Relaxed structures: Fm-3m RbCl(110) on F-43m CdTe(110)

1 cell of RbCl(110) on 1 of CdTe(110), with [1-10] along [1-10]; the film is strained by −0.4% and −0.4% in the plane and +0.4% along its normal. The learned potential PET-MAD placed the film on the substrate, for up to three pairs of terminations. DFT then relaxed up to 6 Å on each side of the interface, with the rest of the substrate held and the rest of the film rigid, and the same atoms of each slab alone.

The interface (10 Cd, 8 Cl, 8 Rb and 10 Te atoms), relaxed in r2SCAN+rVV10:
36
Lattice="4.6152 0 0 0 6.5269 0 0 0 53.76" pbc="T T F"
Te 4.613 5.041 7.066
Cd 2.304 3.733 7.872
Cd 4.614 6.459 9.486
Te 2.305 1.579 9.614
Cd 2.308 3.264 11.876
Te 0 4.895 11.876
Cd 0 0 14.184
Te 2.308 1.632 14.184
Cd 2.308 3.264 16.491
Te 0 4.895 16.491
Cd 0 0 18.799
Te 2.308 1.632 18.799
Cd 2.308 3.264 21.107
Te 0 4.895 21.107
Cd 0 0 23.414
Te 2.308 1.632 23.414
Cd 2.332 3.252 25.718
Te 0.021 4.889 25.725
Cd 0.033 0.192 27.828
Te 2.337 1.758 28.064
Cl 0.041 5.923 30.4
Rb 0.03 2.768 30.607
Rb 2.357 6.03 32.742
Cl 2.345 2.761 32.848
Rb 0.046 2.765 35.13
Cl 0.046 6.029 35.13
Cl 2.353 2.765 37.457
Rb 2.353 6.029 37.457
Rb 0.046 2.765 39.784
Cl 0.046 6.029 39.784
Cl 2.353 2.765 42.11
Rb 2.353 6.029 42.11
Rb 0.051 2.77 44.462
Cl 0.043 6.033 44.493
Cl 2.362 2.764 46.694
Rb 2.348 6.028 46.689

The strained slab of Fm-3m RbCl(110) alone (8 Cl and 8 Rb atoms), relaxed in r2SCAN+rVV10:
16
Lattice="4.6152 0 0 0 6.5269 0 0 0 30.24" pbc="T T F"
Cl 0.049 6.028 7.044
Rb 0.036 2.781 7.07
Cl 2.347 2.766 9.263
Rb 2.353 6.034 9.268
Rb 0.046 2.765 11.633
Cl 0.046 6.029 11.633
Cl 2.353 2.765 13.959
Rb 2.353 6.029 13.959
Rb 0.046 2.765 16.286
Cl 0.046 6.029 16.286
Cl 2.353 2.765 18.612
Rb 2.353 6.029 18.612
Rb 0.051 2.77 20.964
Cl 0.043 6.033 20.995
Cl 2.362 2.764 23.196
Rb 2.348 6.028 23.191
